Relaxed structures from a DFT study of these cases:
- H2 adsorbed on Cu2O(100) with 5.6 bridging OH per nm² (a model of copper's native oxide), carrying the product of O-H* + Ru(PhEt)(Et-chd) → O-Ru(PhEt)(Et-chd·H)*
- the reaction Ru(PhEt)(Et-chd·H)* + H2 → Ru(Et-chd·H)(H2)* + PhEt on Cu2O(100) with 5.6 bridging OH per nm² (a model of copper's native oxide), carrying the product of O-H* + Ru(PhEt)(Et-chd) → O-Ru(PhEt)(Et-chd·H)*
- the reaction Ru(PhEt)(Et-chd·H)* + H2 → RuH(PhEt)* + Et-chd·H2 on Cu2O(100) with 5.6 bridging OH per nm² (a model of copper's native oxide), carrying the product of O-H* + Ru(PhEt)(Et-chd) → O-Ru(PhEt)(Et-chd·H)*
- the reaction Ru(PhEt)(Et-chd·H)* + H2 → RuH(PhEt)(Et-chd·H)* + H* (with that H on an atom that held the fragment) on Cu2O(100) with 5.6 bridging OH per nm² (a model of copper's native oxide), carrying the product of O-H* + Ru(PhEt)(Et-chd) → O-Ru(PhEt)(Et-chd·H)*

They can include metastable forms and reference structures, such as a clean host or a free molecule. Learned potentials proposed many of the starting structures, and made any amorphous part.

A slab (C8Cu64H26O40Ru), relaxed in r2SCAN+rVV10 with the first 56 atoms held:
139
Lattice="11.9648 0 0 0 11.9648 0 0 0 30" pbc="T T F"
H 2.984 0.804 6.008
H 8.967 0.816 6.012
H 5.975 3.802 6.002
H 11.955 3.81 6.005
H 2.991 6.791 6.003
H 8.97 6.787 6
H -0.001 9.783 6.015
H 5.982 9.79 6.003
O 5.976 2.989 6.521
O 11.957 2.994 6.521
O 2.989 5.976 6.522
O 8.971 5.975 6.521
O 5.98 8.975 6.521
O 11.962 8.967 6.53
O 2.984 11.954 6.526
O 8.966 11.963 6.525
Cu 1.565 0.014 7.71
Cu 4.402 0.014 7.711
Cu 7.549 0.019 7.712
Cu 10.384 0.017 7.71
Cu 1.411 3.013 7.706
Cu 4.558 3.011 7.706
Cu 7.394 3.013 7.707
Cu 10.54 3.014 7.707
Cu 1.57 6.001 7.706
Cu 4.406 5.999 7.708
Cu 7.552 5.999 7.706
Cu 10.388 6.001 7.708
Cu 1.416 8.988 7.714
Cu 4.563 8.997 7.706
Cu 7.397 8.995 7.708
Cu 10.542 8.988 7.713
O 5.975 0.001 8.656
O 2.984 2.988 8.651
O 8.967 2.99 8.653
O 5.98 5.982 8.652
O 11.962 5.983 8.652
O 2.992 8.972 8.655
O 8.968 8.971 8.656
O 11.957 11.963 8.655
Cu 2.983 1.487 9.714
Cu 5.978 1.505 9.71
Cu 8.969 1.488 9.714
Cu 11.958 1.503 9.708
Cu 2.985 4.491 9.708
Cu 5.98 4.481 9.716
Cu 8.97 4.493 9.71
Cu 11.96 4.482 9.714
Cu 2.989 7.469 9.715
Cu 5.978 7.486 9.708
Cu 8.969 7.469 9.718
Cu 11.961 7.485 9.71
Cu 2.986 10.476 9.71
Cu 5.977 10.464 9.718
Cu 8.969 10.476 9.71
Cu 11.958 10.46 9.715
O 6.001 2.993 10.791
O 11.958 2.99 10.787
O 2.964 5.976 10.79
O 8.975 5.978 10.795
O 5.998 8.97 10.783
O 11.963 8.97 10.797
O 2.964 11.961 10.789
O 8.97 11.96 10.792
Cu 4.46 5.923 11.847
Cu 4.477 8.999 11.812
Cu 4.463 0.056 11.852
Cu 7.483 0.063 11.87
Cu 1.49 2.96 11.853
Cu 4.507 2.981 11.86
Cu 7.491 2.993 11.869
Cu 10.478 2.983 11.875
Cu 7.481 5.945 11.865
Cu 1.479 6 11.868
Cu 10.471 5.999 11.864
Cu 1.501 8.961 11.863
Cu 7.482 8.954 11.864
Cu 10.478 8.97 11.883
Cu 1.487 11.942 11.883
Cu 10.456 11.938 11.876
O 5.968 0.167 12.905
O 2.999 2.937 12.906
O 8.983 2.977 12.945
O 5.961 5.903 12.902
O 11.958 6.017 12.946
O 3.01 8.97 12.905
O 8.969 8.966 12.936
O 11.952 11.927 12.947
Cu 6.038 7.546 13.727
Cu 5.937 10.505 13.751
Cu 3.014 1.392 13.896
Cu 9.019 1.403 13.893
Cu 0.005 1.548 13.871
Cu 6.035 1.677 13.939
Cu 0.016 4.413 13.853
Cu 6.059 4.39 13.928
Cu 2.861 4.499 13.85
Cu 9.072 4.554 13.88
Cu 9.047 7.389 13.872
Cu 0.094 7.581 13.907
Cu 0.085 10.368 13.914
Cu 3.054 10.541 13.874
Cu 8.992 10.539 13.888
Cu 3.054 7.486 14.056
O 6.107 9.03 14.748
O 11.952 2.984 15.036
O 2.657 5.91 15.001
O 9.148 5.972 15.069
O 0.157 8.972 15.128
O 3.009 11.948 15.088
O 9.014 11.953 15.083
O 6.095 3.041 15.195
H 0.807 2.985 15.545
H 10.03 5.982 15.466
H 3.678 8.7 15.505
H 1.028 8.974 15.548
H 6.967 3.017 15.613
H 3.831 11.94 15.594
H 9.854 11.945 15.561
H 3.33 5.902 15.695
Ru 5.058 8.003 16.1
H 8.318 8.579 16.079
H 7.393 6.111 16.609
H 5.118 5.119 16.81
C 6.605 6.672 17.1
C 5.29 6.123 17.191
C 8.149 8.664 17.161
H 8.078 9.735 17.366
C 6.834 8.008 17.466
H 10.262 8.509 17.583
H 9.393 6.978 17.716
C 4.227 6.841 17.794
H 3.243 6.4 17.888
C 9.328 8.05 17.911
C 5.73 8.775 17.97
C 4.448 8.189 18.165
H 5.874 9.828 18.184
H 3.63 8.795 18.532
H 9.231 8.188 18.99

A molecule (C8H14), relaxed in r2SCAN+rVV10:
22
C8H14
H -1.851 2.3 -1.138
C 2.565 -1.489 0.364
C 1.966 -0.312 -0.388
C 0.515 -0.017 -0.131
C -0.239 -0.696 0.737
C -1.698 -0.437 0.971
C -2.31 0.442 -0.115
C -1.392 1.619 -0.417
C -0.05 1.121 -0.941
H 3.614 -1.619 0.097
H 2.512 -1.339 1.444
H 2.042 -2.418 0.13
H 2.092 -0.463 -1.468
H 2.542 0.596 -0.167
H 0.209 -1.496 1.319
H -1.834 0.037 1.953
H -2.232 -1.391 1.034
H -3.302 0.786 0.188
H -1.231 2.191 0.503
H -0.152 0.796 -1.986
H 0.678 1.94 -0.962
H -2.442 -0.151 -1.027

A slab (C8Cu64H26O40Ru), relaxed in r2SCAN+rVV10 with the first 56 atoms held:
139
Lattice="11.9648 0 0 0 11.9648 0 0 0 30" pbc="T T F"
H 2.984 0.804 6.008
H 8.967 0.816 6.012
H 5.975 3.802 6.002
H 11.955 3.81 6.005
H 2.991 6.791 6.003
H 8.97 6.787 6
H -0.001 9.783 6.015
H 5.982 9.79 6.003
O 5.976 2.989 6.521
O 11.957 2.994 6.521
O 2.989 5.976 6.522
O 8.971 5.975 6.521
O 5.98 8.975 6.521
O 11.962 8.967 6.53
O 2.984 11.954 6.526
O 8.966 11.963 6.525
Cu 1.565 0.014 7.71
Cu 4.402 0.014 7.711
Cu 7.549 0.019 7.712
Cu 10.384 0.017 7.71
Cu 1.411 3.013 7.706
Cu 4.558 3.011 7.706
Cu 7.394 3.013 7.707
Cu 10.54 3.014 7.707
Cu 1.57 6.001 7.706
Cu 4.406 5.999 7.708
Cu 7.552 5.999 7.706
Cu 10.388 6.001 7.708
Cu 1.416 8.988 7.714
Cu 4.563 8.997 7.706
Cu 7.397 8.995 7.708
Cu 10.542 8.988 7.713
O 5.975 0.001 8.656
O 2.984 2.988 8.651
O 8.967 2.99 8.653
O 5.98 5.982 8.652
O 11.962 5.983 8.652
O 2.992 8.972 8.655
O 8.968 8.971 8.656
O 11.957 11.963 8.655
Cu 2.983 1.487 9.714
Cu 5.978 1.505 9.71
Cu 8.969 1.488 9.714
Cu 11.958 1.503 9.708
Cu 2.985 4.491 9.708
Cu 5.98 4.481 9.716
Cu 8.97 4.493 9.71
Cu 11.96 4.482 9.714
Cu 2.989 7.469 9.715
Cu 5.978 7.486 9.708
Cu 8.969 7.469 9.718
Cu 11.961 7.485 9.71
Cu 2.986 10.476 9.71
Cu 5.977 10.464 9.718
Cu 8.969 10.476 9.71
Cu 11.958 10.46 9.715
O 6.001 2.993 10.791
O 11.955 2.99 10.787
O 2.967 5.977 10.79
O 8.978 5.978 10.795
O 0 8.97 10.797
O 5.999 8.97 10.783
O 2.963 11.961 10.789
O 8.972 11.96 10.792
Cu 4.463 5.925 11.847
Cu 4.478 9.002 11.811
Cu 4.463 0.06 11.851
Cu 7.485 0.067 11.869
Cu 1.489 2.963 11.852
Cu 4.506 2.984 11.86
Cu 7.491 2.997 11.869
Cu 10.476 2.986 11.877
Cu 7.484 5.947 11.865
Cu 1.482 6.001 11.868
Cu 10.474 6.002 11.865
Cu 1.503 8.963 11.863
Cu 7.484 8.957 11.862
Cu 10.481 8.973 11.883
Cu 1.486 11.945 11.884
Cu 10.458 11.94 11.876
O 5.969 0.175 12.901
O 2.998 2.943 12.904
O 8.982 2.984 12.946
O 5.965 5.906 12.902
O 11.961 6.022 12.947
O 3.012 8.976 12.906
O 8.971 8.973 12.935
O 11.952 11.931 12.949
Cu 6.044 7.549 13.725
Cu 5.941 10.512 13.746
Cu 3.018 1.398 13.895
Cu 9.02 1.41 13.893
Cu 0.009 1.553 13.872
Cu 6.032 1.683 13.939
Cu 0.023 4.418 13.854
Cu 6.055 4.394 13.93
Cu 2.872 4.505 13.851
Cu 9.075 4.561 13.881
Cu 9.051 7.397 13.871
Cu 0.102 7.586 13.908
Cu 0.091 10.373 13.916
Cu 3.058 10.549 13.873
Cu 8.993 10.546 13.888
Cu 3.068 7.495 14.062
O 6.116 9.037 14.742
O 11.961 2.989 15.036
O 2.681 5.915 15.005
O 9.157 5.98 15.068
O 0.168 8.976 15.129
O 3.015 11.955 15.087
O 9.016 11.959 15.083
O 6.09 3.045 15.197
H 0.817 2.989 15.544
H 10.042 5.99 15.459
H 3.688 8.703 15.503
H 1.041 8.978 15.546
H 6.961 3.02 15.615
H 3.838 11.947 15.591
H 9.855 11.951 15.561
H 3.36 5.904 15.692
Ru 5.072 8.016 16.101
H 8.312 8.643 16.073
H 7.418 6.139 16.623
H 5.148 5.14 16.826
C 6.628 6.7 17.11
C 5.315 6.146 17.202
C 8.161 8.702 17.159
H 8.092 9.768 17.39
C 6.851 8.038 17.469
H 10.282 8.539 17.537
H 9.417 7.006 17.659
C 4.248 6.859 17.804
H 3.267 6.413 17.902
C 9.354 8.074 17.875
C 5.741 8.803 17.965
C 4.462 8.211 18.165
H 5.878 9.857 18.171
H 3.641 8.815 18.528
H 9.278 8.192 18.958

A slab (C16Cu64H40O40Ru), relaxed in r2SCAN+rVV10 with the first 56 atoms held:
161
Lattice="11.9648 0 0 0 11.9648 0 0 0 30" pbc="T T F"
H 2.984 0.804 6.008
H 8.967 0.816 6.012
H 5.975 3.802 6.002
H 11.955 3.81 6.005
H 2.991 6.791 6.003
H 8.97 6.787 6
H -0.001 9.783 6.015
H 5.982 9.79 6.003
O 5.976 2.989 6.521
O 11.957 2.994 6.521
O 2.989 5.976 6.522
O 8.971 5.975 6.521
O 5.98 8.975 6.521
O 11.962 8.967 6.53
O 2.984 11.954 6.526
O 8.966 11.963 6.525
Cu 1.565 0.014 7.71
Cu 4.402 0.014 7.711
Cu 7.549 0.019 7.712
Cu 10.384 0.017 7.71
Cu 1.411 3.013 7.706
Cu 4.558 3.011 7.706
Cu 7.394 3.013 7.707
Cu 10.54 3.014 7.707
Cu 1.57 6.001 7.706
Cu 4.406 5.999 7.708
Cu 7.552 5.999 7.706
Cu 10.388 6.001 7.708
Cu 1.416 8.988 7.714
Cu 4.563 8.997 7.706
Cu 7.397 8.995 7.708
Cu 10.542 8.988 7.713
O 5.975 0.001 8.656
O 2.984 2.988 8.651
O 8.967 2.99 8.653
O 5.98 5.982 8.652
O 11.962 5.983 8.652
O 2.992 8.972 8.655
O 8.968 8.971 8.656
O 11.957 11.963 8.655
Cu 2.983 1.487 9.714
Cu 5.978 1.505 9.71
Cu 8.969 1.488 9.714
Cu 11.958 1.503 9.708
Cu 2.985 4.491 9.708
Cu 5.98 4.481 9.716
Cu 8.97 4.493 9.71
Cu 11.96 4.482 9.714
Cu 2.989 7.469 9.715
Cu 5.978 7.486 9.708
Cu 8.969 7.469 9.718
Cu 11.961 7.485 9.71
Cu 2.986 10.476 9.71
Cu 5.977 10.464 9.718
Cu 8.969 10.476 9.71
Cu 11.958 10.46 9.715
O 3.018 -0.001 10.791
O 8.931 0.001 10.791
O 5.964 2.987 10.785
O 11.934 2.992 10.789
O 3.066 5.978 10.795
O 8.968 5.979 10.788
O 5.954 8.964 10.79
O 11.944 8.969 10.791
Cu 1.488 0.018 11.811
Cu 10.448 0.019 11.831
Cu 1.477 3.039 11.844
Cu 4.47 3.006 11.847
Cu 10.501 6.006 11.807
Cu 1.486 8.967 11.847
Cu 7.431 2.944 11.882
Cu 10.434 2.966 11.861
Cu 1.561 6.005 11.852
Cu 4.545 5.968 11.903
Cu 7.503 5.965 11.896
Cu 4.479 8.953 11.881
Cu 7.421 9.026 11.886
Cu 10.443 9.046 11.856
Cu 4.486 11.889 11.903
Cu 7.461 11.908 11.896
O 11.957 0.033 12.88
O 8.928 2.939 12.933
O 2.981 3.084 12.91
O 0.035 6.023 12.878
O 2.976 8.982 12.926
O 8.932 9.144 12.912
O 6.038 5.909 12.998
O 5.982 11.782 12.978
Cu 2.802 1.499 13.816
Cu 0.01 1.627 13.818
Cu 0.038 4.452 13.833
Cu 9.123 4.564 13.756
Cu 9.099 7.536 13.756
Cu 0.06 7.593 13.842
Cu 0.023 10.415 13.834
Cu 2.772 10.6 13.795
Cu 5.791 1.405 13.864
Cu 9.167 1.428 13.937
Cu 5.852 4.296 13.862
Cu 2.997 4.628 13.913
Cu 2.971 7.411 13.888
Cu 5.852 10.21 13.948
Cu 9.173 10.648 13.932
Cu 5.845 7.419 14.029
O 9.261 6.057 14.828
O 2.444 0.075 14.931
O 5.615 2.846 14.998
O 0.01 3.04 15.032
O 0.029 9.002 15.043
O 2.922 6.024 15.124
O 5.582 8.831 15.092
O 9.348 0.059 15.159
H 10.143 6.074 15.225
H 10.249 0.063 15.508
H 0.843 3.025 15.521
H 0.853 9.018 15.549
H 3.733 6.096 15.647
H 3.048 0.058 15.682
H 6.301 2.789 15.674
H 3.285 9.271 15.81
H 4.664 11.123 15.909
H 7.171 11.093 16.015
H 7.786 4.096 16.193
H 7.8 7.959 16.162
H 10.061 4.265 16.555
H 5.453 4.75 16.623
H 7.871 8.551 16.716
C 7.56 4.844 16.95
H 10.971 6.687 16.942
Ru 6.088 8.155 16.919
C 3.478 9.541 16.856
C 4.496 10.695 16.906
H 5.95 1.05 17.056
C 7.01 11.112 17.101
H 7.705 1.186 17.249
C 6.26 5.245 17.157
H 0.138 5.367 17.263
H 2.519 9.847 17.303
C 5.839 10.231 17.439
C 6.826 0.603 17.534
C 10.023 4.798 17.51
C 11.16 5.817 17.581
H 3.434 7.485 17.589
C 4.081 8.368 17.596
H 7.922 10.709 17.551
H 4.141 11.511 17.552
C 8.641 5.369 17.695
C 5.952 6.23 18.134
H 10.192 4.028 18.272
H 4.952 6.273 18.54
H 6.693 0.686 18.616
H 11.303 6.199 18.593
C 8.363 6.376 18.589
C 5.841 9.429 18.607
C 7.042 6.84 18.795
C 4.508 8.84 18.993
H 9.159 6.817 19.18
H 6.669 9.509 19.307
H 3.815 9.56 19.463
H 6.861 7.459 19.661
H 4.632 8.016 19.7

A slab (C16Cu64H40O40Ru), relaxed in r2SCAN+rVV10 with the first 56 atoms held:
161
Lattice="11.9648 0 0 0 11.9648 0 0 0 30" pbc="T T F"
H 2.984 0.804 6.008
H 8.967 0.816 6.012
H 5.975 3.802 6.002
H 11.955 3.81 6.005
H 2.991 6.791 6.003
H 8.97 6.787 6
H -0.001 9.783 6.015
H 5.982 9.79 6.003
O 5.976 2.989 6.521
O 11.957 2.994 6.521
O 2.989 5.976 6.522
O 8.971 5.975 6.521
O 5.98 8.975 6.521
O 11.962 8.967 6.53
O 2.984 11.954 6.526
O 8.966 11.963 6.525
Cu 1.565 0.014 7.71
Cu 4.402 0.014 7.711
Cu 7.549 0.019 7.712
Cu 10.384 0.017 7.71
Cu 1.411 3.013 7.706
Cu 4.558 3.011 7.706
Cu 7.394 3.013 7.707
Cu 10.54 3.014 7.707
Cu 1.57 6.001 7.706
Cu 4.406 5.999 7.708
Cu 7.552 5.999 7.706
Cu 10.388 6.001 7.708
Cu 1.416 8.988 7.714
Cu 4.563 8.997 7.706
Cu 7.397 8.995 7.708
Cu 10.542 8.988 7.713
O 5.975 0.001 8.656
O 2.984 2.988 8.651
O 8.967 2.99 8.653
O 5.98 5.982 8.652
O 11.962 5.983 8.652
O 2.992 8.972 8.655
O 8.968 8.971 8.656
O 11.957 11.963 8.655
Cu 2.983 1.487 9.714
Cu 5.978 1.505 9.71
Cu 8.969 1.488 9.714
Cu 11.958 1.503 9.708
Cu 2.985 4.491 9.708
Cu 5.98 4.481 9.716
Cu 8.97 4.493 9.71
Cu 11.96 4.482 9.714
Cu 2.989 7.469 9.715
Cu 5.978 7.486 9.708
Cu 8.969 7.469 9.718
Cu 11.961 7.485 9.71
Cu 2.986 10.476 9.71
Cu 5.977 10.464 9.718
Cu 8.969 10.476 9.71
Cu 11.958 10.46 9.715
O 8.944 0.002 10.789
O 5.975 2.985 10.787
O 11.892 2.991 10.787
O 3.081 5.979 10.793
O 8.955 5.98 10.791
O 5.962 8.963 10.79
O 11.958 8.97 10.791
O 3.018 11.963 10.792
Cu 1.493 0.021 11.823
Cu 10.454 0.027 11.838
Cu 1.445 3.028 11.822
Cu 4.453 2.99 11.813
Cu 1.566 6.01 11.835
Cu 10.49 6.017 11.808
Cu 1.501 8.979 11.845
Cu 7.428 2.978 11.906
Cu 10.405 2.998 11.879
Cu 7.503 5.946 11.918
Cu 4.557 5.955 11.908
Cu 4.493 8.957 11.887
Cu 7.432 9.012 11.879
Cu 10.456 9.041 11.851
Cu 4.497 11.871 11.891
Cu 7.477 11.907 11.893
O 11.959 0.04 12.891
O 2.955 3.06 12.87
O 0.039 6.037 12.859
O 2.989 9.002 12.927
O 8.943 9.133 12.902
O 8.914 3.019 12.975
O 6.039 5.86 13.021
O 5.998 11.758 12.967
Cu 2.812 1.487 13.809
Cu 0.012 1.633 13.824
Cu 5.73 4.236 13.84
Cu 0.043 4.467 13.819
Cu 9.18 4.633 13.811
Cu 9.13 7.55 13.787
Cu 0.074 7.604 13.828
Cu 0.035 10.424 13.842
Cu 2.8 10.615 13.809
Cu 5.708 1.358 13.86
Cu 9.152 1.475 13.929
Cu 2.967 4.612 13.867
Cu 2.961 7.416 13.862
Cu 9.145 10.65 13.913
Cu 5.889 7.388 14.032
Cu 5.922 10.202 13.965
O 9.313 6.112 14.912
O 2.519 0.079 14.968
O 5.374 2.788 14.965
O 0.023 3.056 15.023
O 0.052 9.006 15.038
O 9.3 0.077 15.123
O 2.89 6.013 15.076
O 5.705 8.81 15.099
H 10.188 6.158 15.322
H 10.191 0.074 15.498
H 0.857 3.047 15.51
H 0.877 9.021 15.54
H 3.692 6.084 15.612
H 3.179 0.072 15.672
H 5.949 2.755 15.739
H 3.382 9.307 15.758
H 7.517 3.951 15.969
H 4.831 11.092 15.985
H 7.83 7.796 16.205
H 7.352 10.965 16.219
H 10.092 4.315 16.422
H 5.242 4.775 16.423
C 7.342 4.655 16.78
H 7.901 8.387 16.76
C 3.55 9.523 16.82
Ru 6.106 8.036 16.914
C 6.08 5.16 16.997
C 4.608 10.631 16.958
H 8.892 2.276 17.164
H 2.588 9.847 17.248
C 7.083 11.021 17.282
H 6.721 0.087 17.418
C 9.737 4.262 17.457
H 3.403 7.44 17.455
C 4.08 8.297 17.527
C 5.911 10.106 17.533
C 8.442 5.007 17.598
H 4.264 11.441 17.62
H 10.57 2.276 17.691
C 9.609 2.779 17.817
H 9.105 11.51 17.818
C 5.839 6.101 18.038
H 10.5 4.734 18.083
H 8.717 9.808 18.063
C 8.321 10.824 18.14
C 8.244 5.995 18.532
H 4.844 6.175 18.453
C 6.971 6.59 18.73
C 5.835 9.241 18.652
H 9.277 2.647 18.849
C 4.466 8.691 18.958
H 9.067 6.305 19.169
H 8.115 11.022 19.194
H 6.632 9.243 19.387
H 3.783 9.419 19.43
H 6.834 7.182 19.623
H 4.531 7.836 19.636

A slab (C16Cu64H38O40Ru), relaxed in r2SCAN+rVV10 with the first 56 atoms held:
159
Lattice="11.9648 0 0 0 11.9648 0 0 0 30" pbc="T T F"
H 2.984 0.804 6.008
H 8.967 0.816 6.012
H 5.975 3.802 6.002
H 11.955 3.81 6.005
H 2.991 6.791 6.003
H 8.97 6.787 6
H -0.001 9.783 6.015
H 5.982 9.79 6.003
O 5.976 2.989 6.521
O 11.957 2.994 6.521
O 2.989 5.976 6.522
O 8.971 5.975 6.521
O 5.98 8.975 6.521
O 11.962 8.967 6.53
O 2.984 11.954 6.526
O 8.966 11.963 6.525
Cu 1.565 0.014 7.71
Cu 4.402 0.014 7.711
Cu 7.549 0.019 7.712
Cu 10.384 0.017 7.71
Cu 1.411 3.013 7.706
Cu 4.558 3.011 7.706
Cu 7.394 3.013 7.707
Cu 10.54 3.014 7.707
Cu 1.57 6.001 7.706
Cu 4.406 5.999 7.708
Cu 7.552 5.999 7.706
Cu 10.388 6.001 7.708
Cu 1.416 8.988 7.714
Cu 4.563 8.997 7.706
Cu 7.397 8.995 7.708
Cu 10.542 8.988 7.713
O 5.975 0.001 8.656
O 2.984 2.988 8.651
O 8.967 2.99 8.653
O 5.98 5.982 8.652
O 11.962 5.983 8.652
O 2.992 8.972 8.655
O 8.968 8.971 8.656
O 11.957 11.963 8.655
Cu 2.983 1.487 9.714
Cu 5.978 1.505 9.71
Cu 8.969 1.488 9.714
Cu 11.958 1.503 9.708
Cu 2.985 4.491 9.708
Cu 5.98 4.481 9.716
Cu 8.97 4.493 9.71
Cu 11.96 4.482 9.714
Cu 2.989 7.469 9.715
Cu 5.978 7.486 9.708
Cu 8.969 7.469 9.718
Cu 11.961 7.485 9.71
Cu 2.986 10.476 9.71
Cu 5.977 10.464 9.718
Cu 8.969 10.476 9.71
Cu 11.958 10.46 9.715
O 3.028 0 10.794
O 8.889 0.003 10.795
O 5.991 2.986 10.786
O 11.918 2.992 10.787
O 3.067 5.977 10.789
O 8.942 5.979 10.792
O 0.037 8.969 10.784
O 5.966 8.963 10.792
Cu 1.49 0.033 11.809
Cu 10.414 0.04 11.824
Cu 1.472 3.019 11.823
Cu 4.486 2.986 11.828
Cu 1.56 5.998 11.842
Cu 10.482 6.014 11.803
Cu 1.537 8.978 11.847
Cu 10.495 9.051 11.827
Cu 7.451 2.983 11.893
Cu 10.426 2.996 11.871
Cu 4.537 5.996 11.907
Cu 7.478 5.978 11.911
Cu 4.494 8.967 11.884
Cu 7.463 9.008 11.851
Cu 4.481 11.827 11.927
Cu 7.426 11.873 11.918
O 11.938 0.06 12.855
O 2.985 3.034 12.872
O 0.03 6.02 12.859
O 8.985 9.172 12.859
O 8.937 3.015 12.964
O 6.01 5.939 13.022
O 3.009 9.007 12.951
O 5.961 11.665 13.023
Cu 2.832 1.474 13.822
Cu 0.006 1.635 13.816
Cu 5.873 4.291 13.838
Cu 0.041 4.456 13.826
Cu 9.154 4.635 13.797
Cu 2.979 7.386 13.83
Cu 0.07 7.595 13.809
Cu 9.069 7.585 13.759
Cu 0.018 10.445 13.807
Cu 2.751 10.64 13.785
Cu 5.846 1.321 13.86
Cu 9.124 1.48 13.941
Cu 3.05 4.587 13.854
Cu 9.112 10.674 13.912
Cu 6.268 10.14 14.044
Cu 6.281 7.406 14.1
O 5.668 2.804 14.937
O 9.265 6.135 14.866
O 2.536 0.081 14.994
O 0.034 3.046 15.027
O 0.039 9.017 14.994
O 9.25 0.089 15.143
O 3.065 5.992 15.054
O 6.57 8.779 15.231
H 10.136 6.208 15.277
H 10.131 0.082 15.54
H 0.875 3.03 15.502
H 3.936 6.063 15.471
H 0.863 9.036 15.498
H 3.793 9.125 15.468
H 6.325 2.768 15.643
H 3.238 0.05 15.656
H 5.044 11.045 15.858
H 7.73 4.086 16.092
H 7.543 10.916 16.394
H 10.353 4.716 16.523
C 3.758 9.402 16.528
H 5.409 4.712 16.595
H 2.72 9.698 16.754
C 4.728 10.566 16.797
C 7.517 4.798 16.886
Ru 6.246 8.02 17.033
H 9.324 2.585 17.122
C 6.225 5.188 17.132
H 6.218 0.886 17.226
H 3.572 7.337 17.232
C 4.18 8.231 17.383
C 7.19 10.914 17.43
H 4.251 11.347 17.407
C 9.962 4.618 17.541
C 5.955 10.067 17.537
C 8.615 5.27 17.664
H 7.887 0.965 17.791
H 10.935 2.7 17.81
C 6.959 0.397 17.865
C 9.93 3.121 17.857
H 7.989 10.466 18.031
C 5.927 6.15 18.147
H 10.666 5.127 18.205
H 4.943 6.139 18.597
C 8.362 6.263 18.569
C 5.735 9.245 18.674
H 9.512 2.932 18.848
C 7.043 6.777 18.776
C 4.342 8.694 18.829
H 6.601 0.457 18.896
H 9.167 6.644 19.19
H 3.588 9.431 19.157
H 4.32 7.871 19.546
H 6.427 9.298 19.51
H 6.887 7.328 19.693
